Relaxed structures: Fm-3m TaC(100) on Pca21 ZrO2(100)

5 cells of TaC(100) on 2 of ZrO2(100), with [01-3] along [011]; the film is strained by +2.1% and +1.7% in the plane and −0.3% along its normal. The learned potential PET-MAD placed the film on the substrate, for up to three pairs of terminations. DFT then relaxed up to 6 Å on each side of the interface, with the rest of the substrate held and the rest of the film rigid, and the same atoms of each slab alone.

The strained slab of Fm-3m TaC(100) alone (30 C and 30 Ta atoms), relaxed in r2SCAN+rVV10:
60
Lattice="5.0641 5.0854 0 -5.0641 5.0854 0 0 0 25.6" pbc="T T F"
C -1.932 3.441 7.227
C 1.107 4.458 7.227
C 4.145 5.475 7.227
C -2.945 6.492 7.227
C 0.094 7.51 7.227
Ta 0.094 2.424 7.401
Ta 3.133 3.441 7.401
Ta -3.957 4.458 7.401
Ta -0.919 5.475 7.401
Ta 2.12 6.492 7.401
C 0.094 2.424 9.454
Ta -1.932 3.441 9.518
C 3.132 3.441 9.454
C -3.958 4.458 9.454
Ta 1.107 4.458 9.518
C -0.919 5.475 9.454
Ta 4.145 5.475 9.518
Ta -2.945 6.492 9.518
C 2.119 6.492 9.454
Ta 0.094 7.509 9.518
Ta 0.093 2.425 11.668
C -1.933 3.442 11.713
Ta 3.131 3.442 11.668
Ta -3.958 4.459 11.668
C 1.106 4.459 11.713
Ta -0.92 5.476 11.668
C 4.144 5.476 11.713
C -2.946 6.493 11.713
Ta 2.119 6.493 11.668
C 0.093 7.51 11.713
C 0.094 2.424 13.904
Ta -1.932 3.441 13.904
C 3.132 3.441 13.904
C -3.957 4.458 13.904
Ta 1.107 4.458 13.904
C -0.919 5.475 13.904
Ta 4.145 5.475 13.904
Ta -2.945 6.492 13.904
C 2.119 6.492 13.904
Ta 0.094 7.509 13.904
Ta 0.093 2.423 16.068
C -1.933 3.439 16.14
Ta 3.132 3.44 16.068
Ta -3.958 4.457 16.068
C 1.106 4.456 16.14
Ta -0.919 5.474 16.068
C 4.144 5.473 16.14
C -2.946 6.49 16.14
Ta 2.119 6.492 16.068
C 0.093 7.508 16.14
Ta -1.935 3.443 18.188
Ta 1.104 4.46 18.188
Ta 4.142 5.477 18.188
Ta -2.948 6.494 18.188
Ta 0.091 7.511 18.188
C 0.091 2.424 18.398
C 3.129 3.441 18.398
C -3.961 4.458 18.398
C -0.922 5.475 18.398
C 2.116 6.492 18.398
